Relaxed structures: P-3m1 Er2O2Se(0001) on Fdd2 Ag2O3(010)

5 cells of Er2O2Se(0001) on 3 of Ag2O3(010), with [11-20] along [001]; the film is strained by −3.6% and −3.9% in the plane and +3.0% along its normal. The learned potential PET-MAD placed the film on the substrate, for up to three pairs of terminations. DFT then relaxed up to 6 Å on each side of the interface, with the rest of the substrate held and the rest of the film rigid, and the same atoms of each slab alone.

The interface (42 Ag, 30 Er, 93 O and 15 Se atoms), relaxed in r2SCAN+rVV10:
180
Lattice="3.6209 0 0 -1.8104 15.7165 0 0 0 56" pbc="T T F"
O 2.613 2.629 6.533
O 0.802 7.867 6.533
O -1.008 13.106 6.533
Ag 1.229 3.938 7.004
Ag -0.582 9.177 7.004
Ag 1.229 14.415 7.004
O 1.602 0.024 7.279
O -0.208 5.263 7.279
O 1.602 10.502 7.279
Ag 2.797 1.435 8.096
Ag 0.986 6.674 8.096
Ag -0.824 11.913 8.096
O 0.573 2.783 8.68
O 2.383 8.021 8.68
O 0.573 13.26 8.68
O 3.2 0.175 9.689
O 1.389 5.414 9.689
O -0.421 10.653 9.689
Ag 0 3.993 10.175
Ag 1.81 9.232 10.175
Ag 0 14.471 10.175
O 2.358 2.618 10.8
O 0.547 7.856 10.8
O -1.263 13.095 10.8
Ag -0.022 1.219 11.385
Ag 1.789 6.458 11.385
Ag -0.022 11.697 11.385
O -0.414 5.058 11.843
O 1.397 10.297 11.843
O -0.414 15.536 11.843
O 0.492 2.439 12.942
O 2.302 7.678 12.942
O 0.492 12.917 12.942
Ag 2.72 3.855 13.403
Ag 0.909 9.094 13.403
Ag -0.901 14.333 13.403
O 3.278 0 14.005
O 1.468 5.239 14.005
O -0.343 10.478 14.005
Ag 0.909 1.383 14.607
Ag 2.72 6.622 14.607
Ag 0.909 11.861 14.607
O 2.302 2.8 15.068
O 0.492 8.039 15.068
O -1.319 13.277 15.068
O 1.397 0.18 16.167
O -0.414 5.419 16.167
O 1.397 10.658 16.167
Ag 1.815 4.003 16.628
Ag 0.004 9.242 16.628
Ag 1.815 14.48 16.628
O 0.562 2.619 17.23
O 2.373 7.858 17.23
O 0.562 13.097 17.23
Ag 1.815 1.236 17.832
Ag 0.004 6.475 17.832
Ag 1.815 11.714 17.832
O 1.397 5.058 18.293
O -0.414 10.297 18.293
O 1.397 15.536 18.293
O 2.302 2.439 19.392
O 0.492 7.678 19.392
O -1.319 12.917 19.392
Ag 0.909 3.855 19.853
Ag -0.901 9.094 19.853
Ag 0.909 14.333 19.853
O 1.468 0 20.455
O -0.343 5.239 20.455
O 1.468 10.478 20.455
Ag 2.72 1.383 21.057
Ag 0.909 6.622 21.057
Ag -0.901 11.861 21.057
O 0.492 2.8 21.518
O 2.302 8.039 21.518
O 0.492 13.277 21.518
O 3.207 0.18 22.617
O 1.397 5.419 22.617
O -0.414 10.658 22.617
Ag -0.002 4.011 23.047
Ag 1.813 9.225 23.091
Ag 0.022 14.476 23.114
O 2.411 2.616 23.681
O 0.546 7.848 23.681
O -1.192 13.091 23.785
Ag 0.083 1.256 24.249
Ag 1.796 6.477 24.283
Ag 0.064 11.662 24.297
O -0.421 5.067 24.692
O 1.389 10.226 24.791
O -0.445 15.481 24.817
O 0.576 2.356 25.882
O 2.271 7.686 25.864
O 0.675 12.721 25.861
Ag 2.967 3.913 26.32
Ag -1.417 14.308 26.299
Ag 0.877 9.104 26.414
O 1.565 5.189 27.017
O -0.515 10.378 27.014
Ag 2.856 1.162 27.108
Ag 2.75 6.694 27.541
O -0.481 15.621 27.585
Ag 0.474 11.925 27.659
O 0.44 8.048 28.088
O 3.111 3.284 28.241
O 1.554 13.514 28.17
Er 1.302 4.35 29.087
O -0.504 5.893 29.422
Er -0.291 14.418 29.378
O -0.013 11.937 29.757
O 1.494 15.446 30.031
O 1.837 9.112 30.133
O 1.446 2.569 30.209
Er -0.001 7.958 30.257
Er 1.799 11.141 30.674
Er 3.267 1.668 30.806
Se 1.651 6.884 32.613
Se -0.2 3.945 32.687
Se -0.099 10.051 32.711
Se 1.66 13.274 32.654
Se 1.567 0.644 32.812
Er 1.633 2.764 34.741
Er -0.173 5.906 34.741
Er 1.644 9.05 34.739
Er -0.173 12.202 34.733
Er 1.625 15.343 34.75
O -0.175 1.717 35.352
O 1.635 4.86 35.352
O -0.175 8.004 35.352
O 1.635 11.147 35.352
O -0.175 14.29 35.352
O 1.635 2.769 37.042
O -0.176 5.912 37.042
O 1.635 9.055 37.042
O -0.176 12.199 37.042
O 1.635 15.342 37.042
Er -0.175 1.719 37.648
Er 1.635 4.863 37.648
Er -0.175 8.006 37.648
Er 1.635 11.149 37.648
Er -0.175 14.293 37.648
Se 1.635 0.67 39.654
Se -0.175 3.814 39.654
Se 1.635 6.957 39.654
Se -0.175 10.1 39.654
Se 1.635 13.244 39.654
Er 1.635 2.766 41.661
Er -0.175 5.909 41.661
Er 1.636 9.053 41.661
Er -0.175 12.196 41.661
Er 1.636 15.339 41.661
O -0.175 1.717 42.267
O 1.635 4.86 42.267
O -0.175 8.004 42.267
O 1.635 11.147 42.267
O -0.175 14.29 42.267
O 1.635 2.769 43.957
O -0.176 5.912 43.957
O 1.635 9.055 43.957
O -0.176 12.199 43.957
O 1.635 15.342 43.957
Er -0.178 1.718 44.599
Er 1.633 4.862 44.599
Er -0.178 8.005 44.599
Er 1.633 11.148 44.599
Er -0.178 14.292 44.599
Se 1.636 0.672 46.636
Se -0.175 3.816 46.636
Se 1.636 6.959 46.636
Se -0.175 10.102 46.636
Se 1.636 13.245 46.636
Er 1.636 2.767 48.677
Er -0.175 5.911 48.677
Er 1.636 9.054 48.677
Er -0.175 12.197 48.677
Er 1.636 15.34 48.677
O -0.174 1.719 49.328
O 1.637 4.862 49.328
O -0.174 8.005 49.328
O 1.637 11.149 49.328
O -0.174 14.292 49.328

The strained slab of P-3m1 Er2O2Se(0001) alone (30 Er, 30 O and 15 Se atoms), relaxed in r2SCAN+rVV10:
75
Lattice="3.6209 0 0 -1.8104 15.7165 0 0 0 33.6" pbc="T T F"
O 1.648 2.785 7.272
O -0.162 5.928 7.272
O 1.648 9.071 7.272
O -0.162 12.215 7.272
O 1.648 15.358 7.272
Er -0.163 1.736 7.903
Er 1.648 4.879 7.903
Er -0.163 8.022 7.903
Er 1.648 11.166 7.903
Er -0.163 14.309 7.903
Se 1.648 0.688 9.895
Se -0.162 3.831 9.895
Se 1.648 6.974 9.895
Se -0.162 10.117 9.895
Se 1.648 13.261 9.895
Er 1.648 2.783 11.893
Er -0.162 5.926 11.893
Er 1.648 9.069 11.893
Er -0.162 12.213 11.893
Er 1.648 15.356 11.893
O -0.162 1.733 12.496
O 1.648 4.876 12.496
O -0.162 8.02 12.496
O 1.648 11.163 12.496
O -0.162 14.306 12.496
O 1.648 2.785 14.187
O -0.163 5.928 14.187
O 1.648 9.072 14.187
O -0.163 12.215 14.187
O 1.648 15.358 14.187
Er -0.163 1.736 14.793
Er 1.648 4.879 14.793
Er -0.163 8.022 14.793
Er 1.648 11.165 14.793
Er -0.163 14.309 14.793
Se 1.648 0.687 16.799
Se -0.162 3.83 16.799
Se 1.648 6.973 16.799
Se -0.162 10.116 16.799
Se 1.648 13.26 16.799
Er 1.648 2.782 18.806
Er -0.162 5.926 18.806
Er 1.648 9.069 18.806
Er -0.162 12.212 18.806
Er 1.648 15.355 18.806
O -0.162 1.733 19.412
O 1.648 4.876 19.412
O -0.162 8.02 19.412
O 1.648 11.163 19.412
O -0.162 14.306 19.412
O 1.648 2.785 21.102
O -0.163 5.928 21.102
O 1.648 9.072 21.102
O -0.163 12.215 21.102
O 1.648 15.358 21.102
Er -0.165 1.735 21.744
Er 1.646 4.878 21.744
Er -0.165 8.021 21.744
Er 1.646 11.165 21.744
Er -0.165 14.308 21.744
Se 1.649 0.688 23.78
Se -0.162 3.832 23.78
Se 1.649 6.975 23.78
Se -0.162 10.118 23.78
Se 1.649 13.262 23.78
Er 1.648 2.783 25.822
Er -0.162 5.927 25.822
Er 1.648 9.07 25.822
Er -0.162 12.213 25.822
Er 1.648 15.357 25.822
O -0.161 1.735 26.473
O 1.65 4.878 26.473
O -0.161 8.021 26.473
O 1.65 11.165 26.473
O -0.161 14.308 26.473
